Relaxed structures from a DFT study of SiBr2I adsorbed on Si-terminated TaSi2(10-12)

They can include metastable forms and reference structures, such as a clean host or a free molecule. Learned potentials proposed many of the starting structures, and made any amorphous part.

A slab (Br2ISi61Ta27), relaxed in rev-vdW-DF2 with the first 45 atoms held:
91
Lattice="14.3049 0 0 -4.6427 10.6756 0 0 0 25" pbc="T T F"
Si 10.787 1.638 6
Si 6.519 2.264 6.038
Si -0.298 5.197 6
Si 9.74 5.822 6.038
Si 2.923 8.755 6
Si -1.344 9.381 6.038
Si 13.721 0.529 6.488
Si 2.636 4.087 6.488
Si 5.857 7.646 6.488
Ta 8.317 0.564 6.88
Si 4.068 1.101 6.86
Ta 11.538 4.123 6.88
Si 7.289 4.66 6.86
Ta 0.454 7.681 6.88
Si 10.509 8.218 6.86
Ta 0.257 3.004 7.31
Ta 3.478 6.563 7.31
Ta 6.698 10.121 7.31
Ta 1.67 0.107 7.74
Ta 4.891 3.665 7.74
Ta 8.112 7.224 7.74
Si 9.069 3.049 7.759
Si -2.015 6.607 7.759
Si 1.205 10.166 7.759
Si 12.182 1.921 8.132
Si 1.098 5.48 8.132
Si 4.319 9.038 8.132
Si 6.761 2.045 8.581
Si 2.493 2.671 8.62
Si 9.981 5.604 8.581
Si 5.714 6.229 8.62
Si -1.103 9.162 8.581
Si 8.935 9.788 8.62
Si 9.695 0.936 9.069
Si -1.389 4.494 9.069
Si 1.831 8.053 9.069
Si 0.042 1.508 9.442
Si 3.263 5.067 9.442
Si 6.483 8.625 9.442
Ta 4.291 0.971 9.461
Ta 7.512 4.53 9.461
Ta 10.733 8.088 9.461
Ta 10.536 3.411 9.891
Ta -0.548 6.97 9.891
Ta 2.672 10.528 9.891
Ta 11.949 0.513 10.302
Si 5.073 3.452 10.337
Ta 0.855 4.078 10.295
Si 8.265 6.999 10.312
Ta 4.089 7.627 10.309
Si -2.823 10.553 10.314
Si 8.171 2.342 10.72
Si 11.39 5.884 10.693
Si 0.314 9.445 10.7
Si 2.674 2.438 11.184
Si 12.776 3.079 11.166
Si 1.685 6.637 11.175
Si 4.918 10.198 11.167
Si 5.927 5.997 11.258
Si 9.148 9.577 11.262
Si 5.652 1.38 11.734
Si 8.859 4.92 11.71
Si -2.219 8.476 11.719
Ta 0.283 1.408 12.022
Ta 3.484 4.957 12.017
Ta 6.733 8.52 12.024
Si 10.416 1.91 12.195
Si -0.687 5.478 12.201
Si 2.544 9.012 12.191
Ta 3.319 0.237 12.395
Ta 9.764 7.349 12.392
Ta 6.529 3.801 12.506
Ta 11.132 4.471 12.835
Ta 0.044 8.011 12.836
Si 12.216 0.268 12.943
Ta 7.937 0.886 12.865
Si 1.124 3.806 12.934
Si 4.337 7.322 12.965
Si 4.014 2.681 13.206
Si 7.381 6.265 13.237
Si -3.71 9.781 13.25
Si 4.872 9.666 13.544
Si 0.981 10.369 13.547
Si 12.782 2.66 13.57
Si 8.927 3.31 13.593
Si 1.644 6.168 13.583
Si -2.222 6.868 13.619
Si 7.669 1.189 15.402
I 5.955 3.297 15.512
Br 9.345 1.931 16.761
Br 2.001 10.334 16.756

A slab (Br2ISi61Ta27), relaxed in rev-vdW-DF2 with the first 45 atoms held:
91
Lattice="14.3049 0 0 -4.6427 10.6756 0 0 0 25" pbc="T T F"
Si 10.787 1.638 6
Si 6.519 2.264 6.038
Si -0.298 5.197 6
Si 9.74 5.822 6.038
Si 2.923 8.755 6
Si -1.344 9.381 6.038
Si 13.721 0.529 6.488
Si 2.636 4.087 6.488
Si 5.857 7.646 6.488
Ta 8.317 0.564 6.88
Si 4.068 1.101 6.86
Ta 11.538 4.123 6.88
Si 7.289 4.66 6.86
Ta 0.454 7.681 6.88
Si 10.509 8.218 6.86
Ta 0.257 3.004 7.31
Ta 3.478 6.563 7.31
Ta 6.698 10.121 7.31
Ta 1.67 0.107 7.74
Ta 4.891 3.665 7.74
Ta 8.112 7.224 7.74
Si 9.069 3.049 7.759
Si -2.015 6.607 7.759
Si 1.205 10.166 7.759
Si 12.182 1.921 8.132
Si 1.098 5.48 8.132
Si 4.319 9.038 8.132
Si 6.761 2.045 8.581
Si 2.493 2.671 8.62
Si 9.981 5.604 8.581
Si 5.714 6.229 8.62
Si -1.103 9.162 8.581
Si 8.935 9.788 8.62
Si 9.695 0.936 9.069
Si -1.389 4.494 9.069
Si 1.831 8.053 9.069
Si 0.042 1.508 9.442
Si 3.263 5.067 9.442
Si 6.483 8.625 9.442
Ta 4.291 0.971 9.461
Ta 7.512 4.53 9.461
Ta 10.733 8.088 9.461
Ta 10.536 3.411 9.891
Ta -0.548 6.97 9.891
Ta 2.672 10.528 9.891
Ta 11.94 0.519 10.294
Si 5.044 3.441 10.312
Ta 0.869 4.068 10.306
Si 8.261 6.994 10.314
Ta 4.087 7.63 10.3
Si -2.791 10.567 10.336
Si 8.17 2.326 10.691
Si 11.4 5.889 10.703
Si 0.307 9.459 10.718
Si 12.772 3.079 11.178
Si 1.699 6.634 11.161
Si 9.118 9.553 11.181
Si 4.916 10.197 11.166
Si 2.706 2.44 11.266
Si 5.926 6.017 11.263
Si 5.637 1.363 11.709
Si 8.865 4.916 11.717
Si -2.215 8.501 11.736
Ta 0.265 1.398 12.019
Ta 3.513 4.96 12.026
Ta 6.725 8.524 12.023
Si 10.399 1.917 12.202
Si -0.676 5.455 12.199
Si 2.554 9.026 12.194
Ta 6.543 3.788 12.39
Ta 9.762 7.351 12.394
Ta 3.31 0.24 12.503
Ta 7.914 0.912 12.831
Ta 11.126 4.448 12.831
Si 12.219 0.24 12.933
Si 4.354 7.383 12.941
Ta 0.074 8.01 12.861
Si 1.114 3.778 12.959
Si 4.162 2.697 13.247
Si 7.378 6.218 13.25
Si -3.878 9.796 13.204
Si 1.674 6.136 13.545
Si 12.72 2.6 13.586
Si 8.862 3.31 13.62
Si -2.244 6.806 13.564
Si 4.914 9.773 13.57
Si 1.071 10.433 13.591
Si -0.353 8.447 15.355
Br -1.862 10.362 15.378
I -1.644 6.772 16.778
Br 1.24 9.155 16.827

A slab (Br2ISi61Ta27), relaxed in rev-vdW-DF2 with the first 45 atoms held:
91
Lattice="14.3049 0 0 -4.6427 10.6756 0 0 0 25" pbc="T T F"
Si 10.787 1.638 6
Si 6.519 2.264 6.038
Si -0.298 5.197 6
Si 9.74 5.822 6.038
Si 2.923 8.755 6
Si -1.344 9.381 6.038
Si 13.721 0.529 6.488
Si 2.636 4.087 6.488
Si 5.857 7.646 6.488
Ta 8.317 0.564 6.88
Si 4.068 1.101 6.86
Ta 11.538 4.123 6.88
Si 7.289 4.66 6.86
Ta 0.454 7.681 6.88
Si 10.509 8.218 6.86
Ta 0.257 3.004 7.31
Ta 3.478 6.563 7.31
Ta 6.698 10.121 7.31
Ta 1.67 0.107 7.74
Ta 4.891 3.665 7.74
Ta 8.112 7.224 7.74
Si 9.069 3.049 7.759
Si -2.015 6.607 7.759
Si 1.205 10.166 7.759
Si 12.182 1.921 8.132
Si 1.098 5.48 8.132
Si 4.319 9.038 8.132
Si 6.761 2.045 8.581
Si 2.493 2.671 8.62
Si 9.981 5.604 8.581
Si 5.714 6.229 8.62
Si -1.103 9.162 8.581
Si 8.935 9.788 8.62
Si 9.695 0.936 9.069
Si -1.389 4.494 9.069
Si 1.831 8.053 9.069
Si 0.042 1.508 9.442
Si 3.263 5.067 9.442
Si 6.483 8.625 9.442
Ta 4.291 0.971 9.461
Ta 7.512 4.53 9.461
Ta 10.733 8.088 9.461
Ta 10.536 3.411 9.891
Ta -0.548 6.97 9.891
Ta 2.672 10.528 9.891
Ta 11.94 0.519 10.294
Si 5.044 3.441 10.312
Ta 0.869 4.068 10.306
Si 8.26 6.994 10.313
Ta 4.087 7.629 10.301
Si -2.79 10.57 10.337
Si 8.171 2.326 10.691
Si 11.399 5.887 10.701
Si 0.307 9.461 10.722
Si 12.771 3.08 11.176
Si 1.699 6.635 11.163
Si 9.116 9.555 11.179
Si 4.915 10.197 11.166
Si 2.707 2.439 11.267
Si 5.927 6.017 11.262
Si 5.635 1.363 11.707
Si 8.865 4.916 11.719
Si -2.215 8.501 11.735
Ta 0.264 1.397 12.02
Ta 3.513 4.959 12.026
Ta 6.724 8.524 12.022
Si 10.399 1.919 12.202
Si -0.673 5.453 12.195
Si 2.553 9.024 12.197
Ta 6.543 3.789 12.392
Ta 9.759 7.353 12.393
Ta 3.312 0.24 12.511
Ta 7.915 0.916 12.827
Ta 11.128 4.452 12.836
Si 12.211 0.246 12.932
Si 4.354 7.385 12.943
Ta 0.071 8.006 12.864
Si 1.117 3.772 12.96
Si 4.167 2.697 13.25
Si -3.881 9.796 13.204
Si 7.373 6.22 13.25
Si 1.667 6.128 13.545
Si -2.245 6.809 13.545
Si 12.726 2.608 13.584
Si 8.863 3.309 13.62
Si 4.918 9.777 13.571
Si 1.073 10.435 13.593
Si -0.344 8.459 15.362
Br -1.887 10.363 15.355
Br -1.414 7.016 16.779
I 1.47 9.384 16.864

A slab (Br2ISi61Ta27), relaxed in rev-vdW-DF2 with the first 45 atoms held:
91
Lattice="14.3049 0 0 -4.6427 10.6756 0 0 0 25" pbc="T T F"
Si 10.787 1.638 6
Si 6.519 2.264 6.038
Si -0.298 5.197 6
Si 9.74 5.822 6.038
Si 2.923 8.755 6
Si -1.344 9.381 6.038
Si 13.721 0.529 6.488
Si 2.636 4.087 6.488
Si 5.857 7.646 6.488
Ta 8.317 0.564 6.88
Si 4.068 1.101 6.86
Ta 11.538 4.123 6.88
Si 7.289 4.66 6.86
Ta 0.454 7.681 6.88
Si 10.509 8.218 6.86
Ta 0.257 3.004 7.31
Ta 3.478 6.563 7.31
Ta 6.698 10.121 7.31
Ta 1.67 0.107 7.74
Ta 4.891 3.665 7.74
Ta 8.112 7.224 7.74
Si 9.069 3.049 7.759
Si -2.015 6.607 7.759
Si 1.205 10.166 7.759
Si 12.182 1.921 8.132
Si 1.098 5.48 8.132
Si 4.319 9.038 8.132
Si 6.761 2.045 8.581
Si 2.493 2.671 8.62
Si 9.981 5.604 8.581
Si 5.714 6.229 8.62
Si -1.103 9.162 8.581
Si 8.935 9.788 8.62
Si 9.695 0.936 9.069
Si -1.389 4.494 9.069
Si 1.831 8.053 9.069
Si 0.042 1.508 9.442
Si 3.263 5.067 9.442
Si 6.483 8.625 9.442
Ta 4.291 0.971 9.461
Ta 7.512 4.53 9.461
Ta 10.733 8.088 9.461
Ta 10.536 3.411 9.891
Ta -0.548 6.97 9.891
Ta 2.672 10.528 9.891
Ta 11.95 0.512 10.296
Si 5.06 3.456 10.333
Ta 0.869 4.078 10.296
Si 8.273 7.011 10.312
Ta 4.093 7.626 10.291
Si -2.816 10.559 10.322
Si 8.189 2.325 10.694
Si 11.395 5.879 10.692
Si 0.315 9.44 10.691
Si 12.774 3.091 11.173
Si 1.675 6.654 11.164
Si 9.147 9.575 11.247
Si 4.908 10.206 11.17
Si 2.668 2.436 11.273
Si 5.942 6.006 11.307
Si -2.212 8.488 11.714
Si 5.642 1.323 11.755
Si 8.838 4.933 11.773
Ta 0.271 1.413 12.021
Ta 3.475 5.009 11.99
Ta 6.718 8.548 12.011
Si 10.432 1.906 12.177
Si -0.691 5.487 12.209
Si 2.552 9.023 12.16
Ta 3.324 0.21 12.421
Ta 9.783 7.351 12.384
Ta 6.576 3.743 12.451
Ta 7.925 0.901 12.835
Ta 11.126 4.478 12.84
Ta 0.052 8.033 12.838
Si 12.219 0.264 12.944
Si 1.085 3.855 12.935
Si 4.328 7.383 12.941
Si 4.223 2.838 13.151
Si 7.4 6.406 13.324
Si -3.75 9.787 13.254
Si 12.746 2.638 13.577
Si 8.923 3.236 13.617
Si 1.719 6.235 13.582
Si -2.208 6.879 13.616
Si 4.893 9.738 13.583
Si 1.095 10.326 13.623
Si 6.524 4.769 14.84
Br 3.374 1.561 14.936
I 4.573 5.62 16.196
Br 8.057 4.402 16.496
